Relaxed structures from a DFT study of these cases:
- the reaction SiMe2(NMe2)2 → SiMe2(NMe2)* + NMe2* (SiMe2(NMe2)2 = bis(dimethylamino)dimethylsilane) on bare Ru(0001)
- the reaction SiMe2(NMe2)2 → C6H17N2Si* + H* (by C-H scission; SiMe2(NMe2)2 = bis(dimethylamino)dimethylsilane) on bare Ru(0001)
- bis(dimethylamino)dimethylsilane adsorbed on bare Ru(0001)

They can include metastable forms and reference structures, such as a clean host or a free molecule. Learned potentials proposed many of the starting structures, and made any amorphous part.

A slab (C6H18N2Ru64Si), relaxed in r2SCAN+rVV10 with the first 32 atoms held:
91
Lattice="10.788 0 0 -5.394 9.3427 0 0 0 27.5" pbc="T T F"
Ru 0 1.557 6
Ru 2.697 1.557 6
Ru 5.394 1.557 6
Ru 8.091 1.557 6
Ru -1.348 3.893 6
Ru 1.348 3.893 6
Ru 4.045 3.893 6
Ru 6.743 3.893 6
Ru -2.697 6.228 6
Ru 0 6.228 6
Ru 2.697 6.228 6
Ru 5.394 6.228 6
Ru -4.045 8.564 6
Ru -1.348 8.564 6
Ru 1.348 8.564 6
Ru 4.045 8.564 6
Ru 1.348 0.779 8.126
Ru 4.045 0.779 8.126
Ru 6.743 0.779 8.126
Ru 9.44 0.779 8.126
Ru 0 3.114 8.126
Ru 2.697 3.114 8.126
Ru 5.394 3.114 8.126
Ru 8.091 3.114 8.126
Ru -1.348 5.45 8.126
Ru 1.348 5.45 8.126
Ru 4.045 5.45 8.126
Ru 6.743 5.45 8.126
Ru -2.697 7.786 8.126
Ru 0 7.786 8.126
Ru 2.697 7.786 8.126
Ru 5.394 7.786 8.126
Ru -1.345 3.894 10.248
Ru 1.343 3.894 10.248
Ru -0.002 6.23 10.245
Ru 2.695 6.233 10.25
Ru -1.353 8.566 10.24
Ru 1.35 8.566 10.241
Ru -0.003 1.551 10.273
Ru 2.688 1.552 10.256
Ru 5.392 1.557 10.259
Ru 8.095 1.552 10.256
Ru 4.044 3.898 10.254
Ru 6.741 3.897 10.255
Ru -2.699 6.234 10.25
Ru 5.391 6.228 10.257
Ru -4.051 8.574 10.261
Ru 4.048 8.574 10.261
Ru 4.079 0.781 12.286
Ru 6.703 0.781 12.287
Ru 2.713 3.137 12.289
Ru 5.392 3.12 12.3
Ru 8.068 3.138 12.289
Ru -0.002 3.162 12.281
Ru -1.345 5.459 12.3
Ru 1.339 5.458 12.301
Ru 4.037 5.451 12.299
Ru 6.745 5.452 12.3
Ru -2.687 7.759 12.288
Ru -0.003 7.782 12.292
Ru 2.681 7.759 12.288
Ru 5.391 7.758 12.307
Ru 1.359 0.792 12.401
Ru 9.423 0.791 12.4
H 5.383 7.179 14.533
H 8.056 2.603 14.645
N 1.506 0.872 14.7
N 9.278 0.88 14.699
H 2.744 2.584 14.652
H 3.575 0.447 14.76
H 7.205 0.474 14.756
H -2.85 8.347 14.763
H 2.83 8.366 14.774
H 1.03 2.947 14.898
H -1.014 2.951 14.886
C 2.64 0.024 15.149
C 8.974 2.26 15.148
C 8.136 0.045 15.151
C 1.824 2.247 15.155
Si -0.004 0.232 15.437
C 5.384 7.722 15.492
H 4.501 7.382 16.038
H 6.264 7.377 16.041
H 8.064 0.028 16.249
H 2.008 2.272 16.237
H 8.791 2.292 16.23
H -2.686 9.339 16.247
C -0.004 0.787 17.231
H 0.004 1.868 17.369
H 0.869 0.38 17.748
H 9.903 0.394 17.744

A slab (C6H18N2Ru64Si), relaxed in r2SCAN+rVV10 with the first 32 atoms held:
91
Lattice="10.788 0 0 -5.394 9.3427 0 0 0 27.5" pbc="T T F"
Ru 0 1.557 6
Ru 2.697 1.557 6
Ru 5.394 1.557 6
Ru 8.091 1.557 6
Ru -1.348 3.893 6
Ru 1.348 3.893 6
Ru 4.045 3.893 6
Ru 6.743 3.893 6
Ru -2.697 6.228 6
Ru 0 6.228 6
Ru 2.697 6.228 6
Ru 5.394 6.228 6
Ru -4.045 8.564 6
Ru -1.348 8.564 6
Ru 1.348 8.564 6
Ru 4.045 8.564 6
Ru 1.348 0.779 8.126
Ru 4.045 0.779 8.126
Ru 6.743 0.779 8.126
Ru 9.44 0.779 8.126
Ru 0 3.114 8.126
Ru 2.697 3.114 8.126
Ru 5.394 3.114 8.126
Ru 8.091 3.114 8.126
Ru -1.348 5.45 8.126
Ru 1.348 5.45 8.126
Ru 4.045 5.45 8.126
Ru 6.743 5.45 8.126
Ru -2.697 7.786 8.126
Ru 0 7.786 8.126
Ru 2.697 7.786 8.126
Ru 5.394 7.786 8.126
Ru 1.348 3.89 10.247
Ru 4.042 3.891 10.246
Ru -0.002 6.234 10.246
Ru 2.695 6.229 10.248
Ru 5.393 6.233 10.246
Ru -0.001 1.56 10.257
Ru 2.695 1.556 10.259
Ru 5.391 1.561 10.256
Ru 8.089 1.56 10.25
Ru -1.348 3.894 10.259
Ru 6.737 3.893 10.259
Ru -2.698 6.242 10.257
Ru -4.04 8.562 10.264
Ru -1.36 8.561 10.264
Ru 1.345 8.563 10.252
Ru 4.045 8.563 10.253
Ru 1.329 0.795 12.312
Ru 4.058 0.794 12.312
Ru 6.752 0.78 12.296
Ru 9.423 0.781 12.297
Ru 0 3.122 12.3
Ru 2.693 3.135 12.3
Ru 5.389 3.121 12.299
Ru 8.087 3.103 12.301
Ru -1.337 5.426 12.294
Ru 1.356 5.446 12.298
Ru 4.032 5.447 12.297
Ru 6.724 5.425 12.293
Ru 0.032 7.792 12.287
Ru 2.694 7.784 12.305
Ru 5.356 7.792 12.288
Ru -2.7 7.776 12.421
H 1.281 1.283 14.548
H 4.112 1.282 14.544
H -1.536 5.693 14.547
H 6.929 5.691 14.554
N -2.698 7.468 14.712
H -0.588 7.175 14.841
H 5.979 7.174 14.838
C -1.518 6.659 15.088
C 6.909 6.66 15.089
H 0.241 0.048 15.267
H 5.153 0.047 15.263
C 1.154 0.623 15.426
C 4.24 0.622 15.422
Si -2.697 8.984 15.741
H -1.533 6.415 16.159
H 6.923 6.42 16.162
H 0.987 1.305 16.266
H 4.408 1.306 16.261
N -2.695 8.517 17.399
H -4.789 8.472 17.572
H -0.601 8.471 17.567
C -3.898 8.263 18.164
C -1.49 8.262 18.161
H -3.954 7.218 18.498
H -1.433 7.217 18.495
H -3.933 8.896 19.061
H -1.453 8.895 19.058

A slab (C6H18N2Ru64Si), relaxed in r2SCAN+rVV10 with the first 32 atoms held:
91
Lattice="10.788 0 0 -5.394 9.3427 0 0 0 27.5" pbc="T T F"
Ru 0 1.557 6
Ru 2.697 1.557 6
Ru 5.394 1.557 6
Ru 8.091 1.557 6
Ru -1.348 3.893 6
Ru 1.348 3.893 6
Ru 4.045 3.893 6
Ru 6.743 3.893 6
Ru -2.697 6.228 6
Ru 0 6.228 6
Ru 2.697 6.228 6
Ru 5.394 6.228 6
Ru -4.045 8.564 6
Ru -1.348 8.564 6
Ru 1.348 8.564 6
Ru 4.045 8.564 6
Ru 1.348 0.779 8.126
Ru 4.045 0.779 8.126
Ru 6.743 0.779 8.126
Ru 9.44 0.779 8.126
Ru 0 3.114 8.126
Ru 2.697 3.114 8.126
Ru 5.394 3.114 8.126
Ru 8.091 3.114 8.126
Ru -1.348 5.45 8.126
Ru 1.348 5.45 8.126
Ru 4.045 5.45 8.126
Ru 6.743 5.45 8.126
Ru -2.697 7.786 8.126
Ru 0 7.786 8.126
Ru 2.697 7.786 8.126
Ru 5.394 7.786 8.126
Ru 1.347 3.89 10.245
Ru 4.041 3.891 10.248
Ru -0.002 6.233 10.246
Ru 2.695 6.229 10.248
Ru 5.392 6.234 10.248
Ru -0.003 1.561 10.257
Ru 2.696 1.556 10.259
Ru 5.39 1.56 10.256
Ru 8.089 1.559 10.251
Ru -1.348 3.893 10.261
Ru 6.737 3.893 10.258
Ru -2.699 6.242 10.258
Ru -4.039 8.561 10.268
Ru -1.359 8.561 10.261
Ru 1.344 8.562 10.253
Ru 4.046 8.563 10.251
Ru 1.331 0.795 12.326
Ru 4.067 0.795 12.302
Ru 6.746 0.779 12.299
Ru 9.412 0.782 12.295
Ru -0.01 3.132 12.298
Ru 2.706 3.138 12.298
Ru 5.382 3.113 12.302
Ru 8.09 3.103 12.301
Ru -1.334 5.424 12.291
Ru 1.354 5.443 12.299
Ru 4.03 5.449 12.297
Ru 6.727 5.427 12.296
Ru 0.028 7.794 12.288
Ru 2.697 7.785 12.305
Ru 5.351 7.783 12.286
Ru -2.693 7.771 12.417
H 1.615 1.368 14.326
H 6.986 5.674 14.519
H -1.467 5.741 14.609
H 4.567 0.774 14.661
N -2.69 7.477 14.724
H 0.356 0.147 14.771
H -0.572 7.264 14.837
H 5.997 7.122 14.86
C 1.228 0.699 15.134
C 6.945 6.625 15.085
C -1.479 6.722 15.115
C 4.263 0.517 15.687
Si -2.767 8.992 15.749
H 0.881 1.407 15.892
H 6.973 6.352 16.148
H -0.302 9.292 16.111
H 4.178 1.461 16.233
H -1.47 6.52 16.197
H 5.593 8.662 17.13
N -3.108 8.567 17.382
C -4.456 8.385 17.882
H -1.104 8.375 17.987
H 6.141 7.341 18.168
C -2.11 8.192 18.362
H -2.183 7.129 18.634
H -4.628 9.006 18.77
H -2.236 8.774 19.285

A slab (C6H18N2Ru64Si), relaxed in r2SCAN+rVV10 with the first 32 atoms held:
91
Lattice="10.788 0 0 -5.394 9.3427 0 0 0 27.5" pbc="T T F"
Ru 0 1.557 6
Ru 2.697 1.557 6
Ru 5.394 1.557 6
Ru 8.091 1.557 6
Ru -1.348 3.893 6
Ru 1.348 3.893 6
Ru 4.045 3.893 6
Ru 6.743 3.893 6
Ru -2.697 6.228 6
Ru 0 6.228 6
Ru 2.697 6.228 6
Ru 5.394 6.228 6
Ru -4.045 8.564 6
Ru -1.348 8.564 6
Ru 1.348 8.564 6
Ru 4.045 8.564 6
Ru 1.348 0.779 8.126
Ru 4.045 0.779 8.126
Ru 6.743 0.779 8.126
Ru 9.44 0.779 8.126
Ru 0 3.114 8.126
Ru 2.697 3.114 8.126
Ru 5.394 3.114 8.126
Ru 8.091 3.114 8.126
Ru -1.348 5.45 8.126
Ru 1.348 5.45 8.126
Ru 4.045 5.45 8.126
Ru 6.743 5.45 8.126
Ru -2.697 7.786 8.126
Ru 0 7.786 8.126
Ru 2.697 7.786 8.126
Ru 5.394 7.786 8.126
Ru 1.349 3.891 10.242
Ru 4.041 3.893 10.25
Ru -0.004 6.232 10.241
Ru 2.695 6.23 10.245
Ru 5.391 6.233 10.248
Ru 4.047 8.561 10.247
Ru 0.007 1.557 10.255
Ru 2.69 1.551 10.263
Ru 5.394 1.561 10.257
Ru 8.087 1.556 10.255
Ru -1.348 3.896 10.259
Ru 6.737 3.893 10.254
Ru -2.697 6.239 10.256
Ru -4.04 8.57 10.272
Ru -1.359 8.564 10.262
Ru 1.343 8.564 10.25
Ru 4.067 0.799 12.312
Ru 6.748 0.777 12.297
Ru 9.405 0.788 12.288
Ru -0.02 3.148 12.288
Ru 2.712 3.145 12.287
Ru 5.391 3.127 12.298
Ru 8.084 3.115 12.3
Ru -1.336 5.422 12.285
Ru 6.73 5.428 12.289
Ru 1.352 5.455 12.293
Ru 4.035 5.454 12.303
Ru 0.032 7.788 12.287
Ru 2.691 7.781 12.299
Ru 5.357 7.76 12.281
Ru 1.326 0.79 12.397
Ru -2.701 7.768 12.4
H 4.706 0.833 14.449
H 9.825 0.948 14.641
N 1.15 0.855 14.687
H 7.333 5.679 14.718
N -2.66 7.633 14.708
H -0.524 7.741 14.744
H 0.353 2.81 14.754
H 2.122 2.755 14.793
H -1.202 6.104 14.779
H 5.073 8.654 14.833
H 6.118 6.94 14.941
C -0.173 0.35 15.125
C -1.334 7.127 15.149
C 1.217 2.263 15.156
C -3.654 6.647 15.199
C 4.108 0.869 15.379
Si -2.884 9.272 15.41
H 3.963 1.923 15.614
H 4.761 0.443 16.149
H 10.489 0.455 16.21
H -1.261 7.107 16.248
H 1.175 2.32 16.253
H -3.568 6.51 16.284
C -3.305 9.033 17.225
H -4.23 8.487 17.408
H 2.006 0.661 17.721
H -2.497 8.493 17.725

A slab (C6H18N2Ru64Si), relaxed in r2SCAN+rVV10 with the first 32 atoms held:
91
Lattice="10.788 0 0 -5.394 9.3427 0 0 0 27.5" pbc="T T F"
Ru 0 1.557 6
Ru 2.697 1.557 6
Ru 5.394 1.557 6
Ru 8.091 1.557 6
Ru -1.348 3.893 6
Ru 1.348 3.893 6
Ru 4.045 3.893 6
Ru 6.743 3.893 6
Ru -2.697 6.228 6
Ru 0 6.228 6
Ru 2.697 6.228 6
Ru 5.394 6.228 6
Ru -4.045 8.564 6
Ru -1.348 8.564 6
Ru 1.348 8.564 6
Ru 4.045 8.564 6
Ru 1.348 0.779 8.126
Ru 4.045 0.779 8.126
Ru 6.743 0.779 8.126
Ru 9.44 0.779 8.126
Ru 0 3.114 8.126
Ru 2.697 3.114 8.126
Ru 5.394 3.114 8.126
Ru 8.091 3.114 8.126
Ru -1.348 5.45 8.126
Ru 1.348 5.45 8.126
Ru 4.045 5.45 8.126
Ru 6.743 5.45 8.126
Ru -2.697 7.786 8.126
Ru 0 7.786 8.126
Ru 2.697 7.786 8.126
Ru 5.394 7.786 8.126
Ru 5.392 1.548 10.25
Ru 2.693 1.558 10.249
Ru 8.089 1.558 10.249
Ru -1.347 3.893 10.246
Ru 1.344 3.893 10.246
Ru -2.695 6.234 10.245
Ru -0.002 6.227 10.25
Ru 2.692 6.232 10.245
Ru -1.351 8.564 10.245
Ru 1.347 8.564 10.246
Ru -0.003 1.551 10.265
Ru 4.039 3.899 10.265
Ru 6.745 3.899 10.265
Ru 5.392 6.237 10.252
Ru -4.053 8.573 10.253
Ru 4.049 8.574 10.253
Ru 4.075 0.784 12.281
Ru 6.707 0.786 12.282
Ru 2.695 3.13 12.291
Ru 5.391 3.103 12.318
Ru 8.085 3.13 12.291
Ru -0.003 3.157 12.278
Ru -1.345 5.449 12.303
Ru 1.34 5.448 12.303
Ru 4.021 5.435 12.31
Ru 6.761 5.433 12.31
Ru -2.672 7.763 12.277
Ru -0.003 7.775 12.294
Ru 2.667 7.763 12.278
Ru 5.391 7.763 12.345
Ru 1.374 0.795 12.374
Ru 9.406 0.795 12.375
H 5.394 4.627 13.386
C 5.393 7.587 14.494
N 1.498 0.784 14.634
N 9.284 0.78 14.635
H 3.585 0.442 14.707
H 7.198 0.429 14.711
H -2.781 8.299 14.702
H 2.781 8.29 14.697
H 2.675 2.52 14.832
H 8.094 2.505 14.848
H 4.52 7.016 14.827
H 6.268 7.019 14.824
H -0.965 2.832 14.868
H 0.943 2.831 14.87
C -2.733 9.324 15.084
C 2.73 9.313 15.083
C 1.713 2.136 15.197
C 9.063 2.129 15.203
Si 5.392 9.275 15.171
H -2.674 9.295 16.181
H 2.674 9.278 16.18
H 1.749 2.105 16.294
H 9.038 2.097 16.3
C 0 0.016 17.052
H -4.523 8.831 17.447
H 4.516 8.844 17.45
H 0.007 1.026 17.467

A slab (C6H18N2Ru64Si), relaxed in r2SCAN+rVV10 with the first 32 atoms held:
91
Lattice="10.788 0 0 -5.394 9.3427 0 0 0 27.5" pbc="T T F"
Ru 0 1.557 6
Ru 2.697 1.557 6
Ru 5.394 1.557 6
Ru 8.091 1.557 6
Ru -1.348 3.893 6
Ru 1.348 3.893 6
Ru 4.045 3.893 6
Ru 6.743 3.893 6
Ru -2.697 6.228 6
Ru 0 6.228 6
Ru 2.697 6.228 6
Ru 5.394 6.228 6
Ru -4.045 8.564 6
Ru -1.348 8.564 6
Ru 1.348 8.564 6
Ru 4.045 8.564 6
Ru 1.348 0.779 8.126
Ru 4.045 0.779 8.126
Ru 6.743 0.779 8.126
Ru 9.44 0.779 8.126
Ru 0 3.114 8.126
Ru 2.697 3.114 8.126
Ru 5.394 3.114 8.126
Ru 8.091 3.114 8.126
Ru -1.348 5.45 8.126
Ru 1.348 5.45 8.126
Ru 4.045 5.45 8.126
Ru 6.743 5.45 8.126
Ru -2.697 7.786 8.126
Ru 0 7.786 8.126
Ru 2.697 7.786 8.126
Ru 5.394 7.786 8.126
Ru -0.013 1.554 10.235
Ru 5.392 1.558 10.244
Ru 8.086 1.559 10.236
Ru -1.346 3.897 10.238
Ru 1.341 3.906 10.213
Ru 6.739 3.899 10.24
Ru -2.709 6.237 10.249
Ru 5.386 6.225 10.25
Ru 4.035 8.566 10.244
Ru 2.7 1.554 10.254
Ru 4.034 3.911 10.264
Ru 0.021 6.228 10.283
Ru 2.668 6.228 10.275
Ru -4.041 8.565 10.26
Ru -1.349 8.568 10.264
Ru 1.344 8.557 10.261
Ru 1.342 0.756 12.28
Ru 4.036 0.805 12.291
Ru 6.726 0.827 12.28
Ru 9.454 0.821 12.27
Ru 0.02 3.15 12.295
Ru 2.738 3.111 12.293
Ru 5.405 3.128 12.297
Ru 8.063 3.115 12.274
Ru 4.052 5.42 12.306
Ru -1.407 5.458 12.282
Ru 6.723 5.451 12.295
Ru -2.721 7.802 12.298
Ru 5.424 7.803 12.285
Ru -0.03 7.803 12.369
Ru 2.74 7.836 12.366
Ru 1.311 5.406 12.675
N 0.517 3.967 14.129
H -0.61 8.355 14.275
H 2.427 3.033 14.433
H -1.346 4.962 14.467
N 2.919 8.045 14.532
Si 1.557 6.814 14.597
H 5.029 8.175 14.629
H 7.151 0.475 14.686
H 8.905 0.707 14.815
H 4.375 6.522 14.778
C 1.446 3.162 14.929
C -0.649 4.268 14.966
C 4.207 7.566 15.049
C -0.015 7.793 15.041
C 8.075 0.037 15.083
H 1.03 2.162 15.104
H -1.213 3.35 15.173
H -0.73 7.091 15.476
H 0.22 8.559 15.787
H 1.657 3.636 15.891
H -0.357 4.722 15.919
H 4.251 7.663 16.142
H 2.608 9.34 16.18
H 2.867 5.438 16.301
C 1.982 6.075 16.302
H 1.163 5.521 16.756
H 2.185 6.927 16.96
